Relaxed structures from a DFT study of CH2CH adsorbed on Si-terminated CoSi2(111)

They can include metastable forms and reference structures, such as a clean host or a free molecule. Learned potentials proposed many of the starting structures, and made any amorphous part.

A slab (C2Co36H3Si72), relaxed in rev-vdW-DF2 with the first 54 atoms held:
113
Lattice="11.3475 0 0 -5.6737 9.8272 0 0 0 27.5" pbc="T T F"
Si 0 2.184 6
Si 3.783 2.184 6
Si 7.565 2.184 6
Si -1.891 5.46 6
Si 1.891 5.46 6
Si 5.674 5.46 6
Si -3.782 8.735 6
Si 0 8.735 6
Si 3.783 8.735 6
Co 1.891 1.092 6.772
Co 5.674 1.092 6.772
Co 9.456 1.092 6.772
Co 0 4.368 6.772
Co 3.783 4.368 6.772
Co 7.565 4.368 6.772
Co -1.891 7.643 6.772
Co 1.891 7.643 6.772
Co 5.674 7.643 6.772
Si 0 0 7.544
Si 3.783 0 7.544
Si 7.565 0 7.544
Si -1.891 3.276 7.544
Si 1.891 3.276 7.544
Si 5.674 3.276 7.544
Si -3.783 6.552 7.544
Si 0 6.552 7.544
Si 3.783 6.552 7.544
Si 1.891 1.092 9.088
Si 5.674 1.092 9.088
Si 9.456 1.092 9.088
Si 0 4.368 9.088
Si 3.783 4.368 9.088
Si 7.565 4.368 9.088
Si -1.891 7.643 9.088
Si 1.891 7.643 9.088
Si 5.674 7.643 9.088
Co 0 0 9.861
Co 3.783 0 9.861
Co 7.565 0 9.861
Co -1.891 3.276 9.861
Co 1.891 3.276 9.861
Co 5.674 3.276 9.861
Co -3.783 6.552 9.861
Co 0 6.552 9.861
Co 3.783 6.552 9.861
Si 0 2.184 10.633
Si 3.783 2.184 10.633
Si 7.565 2.184 10.633
Si -1.891 5.46 10.633
Si 1.891 5.46 10.633
Si 5.674 5.46 10.633
Si -3.782 8.735 10.633
Si 0 8.735 10.633
Si 3.783 8.735 10.633
Si -1.865 3.277 12.196
Si 1.919 3.259 12.188
Si 5.706 3.259 12.187
Si -3.75 6.539 12.182
Si 0.023 6.54 12.191
Si 3.816 6.541 12.186
Si -5.632 9.801 12.196
Si -1.866 9.808 12.193
Si 1.898 9.805 12.194
Co 0.026 2.164 12.929
Co 3.81 2.169 12.93
Co 7.591 2.166 12.934
Co 5.707 5.445 12.932
Co 1.923 5.45 12.922
Co 3.799 8.727 12.923
Co -1.868 5.468 12.97
Co -3.737 8.708 12.97
Co 0.003 8.713 12.96
Si 1.914 1.074 13.707
Si 5.693 1.082 13.714
Si 9.477 1.08 13.705
Si 0.022 4.357 13.684
Si 3.803 4.354 13.692
Si 7.585 4.356 13.705
Si 1.907 7.633 13.71
Si 5.689 7.632 13.687
Si -1.87 7.633 13.808
Si 0.019 2.171 15.245
Si 3.803 2.184 15.234
Si 7.584 2.187 15.249
Si 1.94 5.438 15.22
Si 5.654 5.432 15.229
Si 3.793 8.728 15.234
Si -1.892 5.472 15.286
Si -3.749 8.685 15.289
Si 0.014 8.726 15.273
Co 1.902 1.073 16.004
Co 5.705 1.082 16.025
Co 9.467 1.084 16.01
Co 3.794 4.346 16.005
Co 0.024 4.364 15.968
Co 7.573 4.378 16.008
Co 1.907 7.635 16.017
Co 5.668 7.622 15.971
Co -1.836 7.652 16.254
Si 0.083 6.512 16.644
Si 3.798 0.1 16.672
Si -1.874 3.271 16.66
Si 1.893 3.261 16.683
Si 5.686 3.269 16.685
Si 3.788 6.537 16.683
Si 1.921 9.82 16.694
Si 5.674 9.814 16.664
Si 7.435 6.491 16.809
C -2.822 7.403 17.995
C -1.479 6.981 18.275
H -1.337 5.899 18.43
H -3.215 8.302 18.487
H -0.882 7.602 18.956

A slab (C2Co36H3Si72), relaxed in rev-vdW-DF2 with the first 54 atoms held:
113
Lattice="11.3475 0 0 -5.6737 9.8272 0 0 0 27.5" pbc="T T F"
Si 0 2.184 6
Si 3.783 2.184 6
Si 7.565 2.184 6
Si -1.891 5.46 6
Si 1.891 5.46 6
Si 5.674 5.46 6
Si -3.782 8.735 6
Si 0 8.735 6
Si 3.783 8.735 6
Co 1.891 1.092 6.772
Co 5.674 1.092 6.772
Co 9.456 1.092 6.772
Co 0 4.368 6.772
Co 3.783 4.368 6.772
Co 7.565 4.368 6.772
Co -1.891 7.643 6.772
Co 1.891 7.643 6.772
Co 5.674 7.643 6.772
Si 0 0 7.544
Si 3.783 0 7.544
Si 7.565 0 7.544
Si -1.891 3.276 7.544
Si 1.891 3.276 7.544
Si 5.674 3.276 7.544
Si -3.783 6.552 7.544
Si 0 6.552 7.544
Si 3.783 6.552 7.544
Si 1.891 1.092 9.088
Si 5.674 1.092 9.088
Si 9.456 1.092 9.088
Si 0 4.368 9.088
Si 3.783 4.368 9.088
Si 7.565 4.368 9.088
Si -1.891 7.643 9.088
Si 1.891 7.643 9.088
Si 5.674 7.643 9.088
Co 0 0 9.861
Co 3.783 0 9.861
Co 7.565 0 9.861
Co -1.891 3.276 9.861
Co 1.891 3.276 9.861
Co 5.674 3.276 9.861
Co -3.783 6.552 9.861
Co 0 6.552 9.861
Co 3.783 6.552 9.861
Si 0 2.184 10.633
Si 3.783 2.184 10.633
Si 7.565 2.184 10.633
Si -1.891 5.46 10.633
Si 1.891 5.46 10.633
Si 5.674 5.46 10.633
Si -3.782 8.735 10.633
Si 0 8.735 10.633
Si 3.783 8.735 10.633
Si -1.858 3.256 12.194
Si 1.922 3.259 12.178
Si 5.703 3.262 12.178
Si -3.747 6.53 12.194
Si 0.023 6.526 12.192
Si 3.812 6.528 12.193
Si -5.641 9.807 12.192
Si -1.863 9.814 12.194
Si 1.922 9.81 12.192
Co 0.034 2.167 12.948
Co 3.806 2.17 12.947
Co 7.595 2.17 12.945
Co -1.867 5.435 12.945
Co 1.906 5.441 12.94
Co 5.713 5.447 12.938
Co -3.754 8.714 12.94
Co 0.026 8.714 12.93
Co 3.809 8.715 12.945
Si 1.919 1.079 13.706
Si 5.69 1.079 13.68
Si 9.48 1.081 13.705
Si 0.02 4.348 13.719
Si 3.806 4.36 13.682
Si 7.579 4.35 13.725
Si -1.87 7.624 13.71
Si 1.909 7.626 13.704
Si 5.7 7.628 13.717
Si 1.885 5.445 15.249
Si 0.019 8.716 15.243
Si 0.009 2.159 15.255
Si 3.811 2.229 15.265
Si 7.599 2.166 15.265
Si -1.87 5.418 15.264
Si 5.694 5.442 15.264
Si -3.749 8.734 15.255
Si 3.811 8.74 15.251
Co 1.926 1.106 16.004
Co 5.696 1.077 15.959
Co 9.48 1.078 16.016
Co 0.046 4.328 16.034
Co 7.554 4.34 16.04
Co 3.791 4.468 15.991
Co -1.87 7.612 16.014
Co 1.903 7.635 16.01
Co 5.717 7.642 16.029
Si 3.803 6.623 16.645
Si -1.867 9.806 16.639
Si 0.036 -0.001 16.679
Si -1.882 3.277 16.692
Si -3.755 6.537 16.686
Si 0.012 6.536 16.685
Si 1.891 9.819 16.676
Si 1.92 3.236 16.843
Si 5.67 3.236 16.785
C 3.242 4.029 17.911
C 4.528 3.412 18.399
H 2.856 4.852 18.534
H 4.426 2.388 18.796
H 5.027 4.043 19.151

A slab (C2Co36H3Si72), relaxed in rev-vdW-DF2 with the first 54 atoms held:
113
Lattice="11.3475 0 0 -5.6737 9.8272 0 0 0 27.5" pbc="T T F"
Si 0 2.184 6
Si 3.783 2.184 6
Si 7.565 2.184 6
Si -1.891 5.46 6
Si 1.891 5.46 6
Si 5.674 5.46 6
Si -3.782 8.735 6
Si 0 8.735 6
Si 3.783 8.735 6
Co 1.891 1.092 6.772
Co 5.674 1.092 6.772
Co 9.456 1.092 6.772
Co 0 4.368 6.772
Co 3.783 4.368 6.772
Co 7.565 4.368 6.772
Co -1.891 7.643 6.772
Co 1.891 7.643 6.772
Co 5.674 7.643 6.772
Si 0 0 7.544
Si 3.783 0 7.544
Si 7.565 0 7.544
Si -1.891 3.276 7.544
Si 1.891 3.276 7.544
Si 5.674 3.276 7.544
Si -3.783 6.552 7.544
Si 0 6.552 7.544
Si 3.783 6.552 7.544
Si 1.891 1.092 9.088
Si 5.674 1.092 9.088
Si 9.456 1.092 9.088
Si 0 4.368 9.088
Si 3.783 4.368 9.088
Si 7.565 4.368 9.088
Si -1.891 7.643 9.088
Si 1.891 7.643 9.088
Si 5.674 7.643 9.088
Co 0 0 9.861
Co 3.783 0 9.861
Co 7.565 0 9.861
Co -1.891 3.276 9.861
Co 1.891 3.276 9.861
Co 5.674 3.276 9.861
Co -3.783 6.552 9.861
Co 0 6.552 9.861
Co 3.783 6.552 9.861
Si 0 2.184 10.633
Si 3.783 2.184 10.633
Si 7.565 2.184 10.633
Si -1.891 5.46 10.633
Si 1.891 5.46 10.633
Si 5.674 5.46 10.633
Si -3.782 8.735 10.633
Si 0 8.735 10.633
Si 3.783 8.735 10.633
Si -1.857 3.259 12.192
Si 1.924 3.258 12.192
Si 5.705 3.257 12.186
Si -3.751 6.535 12.194
Si 0.031 6.533 12.193
Si 3.814 6.531 12.192
Si -5.645 9.81 12.177
Si -1.862 9.807 12.194
Si 1.922 9.805 12.192
Co 0.031 2.171 12.949
Co 3.817 2.17 12.931
Co 7.589 2.17 12.924
Co -1.863 5.446 12.946
Co 1.918 5.444 12.944
Co 5.703 5.435 12.931
Co 0.026 8.717 12.946
Co 3.809 8.714 12.948
Co -3.756 8.72 12.956
Si 1.917 1.081 13.686
Si 5.699 1.078 13.707
Si 9.478 1.078 13.677
Si 0.022 4.355 13.713
Si 3.805 4.354 13.707
Si 7.589 4.352 13.707
Si -1.87 7.631 13.714
Si 1.913 7.629 13.713
Si 5.696 7.625 13.685
Si 3.82 2.177 15.24
Si 7.578 2.175 15.236
Si 5.697 5.427 15.24
Si 0.023 2.164 15.281
Si -1.871 5.445 15.263
Si 1.915 5.444 15.26
Si -3.777 8.731 15.292
Si 0.022 8.724 15.263
Si 3.811 8.723 15.28
Co 1.931 1.095 15.963
Co 5.699 1.085 16.012
Co 9.463 1.087 15.95
Co 7.583 4.347 16.012
Co 0.019 4.358 16.019
Co 3.808 4.351 16.013
Co -1.875 7.633 16.02
Co 1.908 7.63 16.018
Co 5.69 7.604 15.962
Si 3.804 0.002 16.665
Si 7.586 -0.001 16.67
Si -1.881 3.256 16.67
Si 1.913 3.27 16.668
Si 5.691 3.265 16.7
Si 0.013 6.543 16.687
Si 3.798 6.533 16.667
Si 7.573 6.529 16.664
Si -5.671 9.824 16.744
C -5.504 9.719 18.608
H -4.611 9.191 18.967
H 9.746 0.931 19.178
C 10.647 0.399 19.494
H 10.809 0.301 20.571
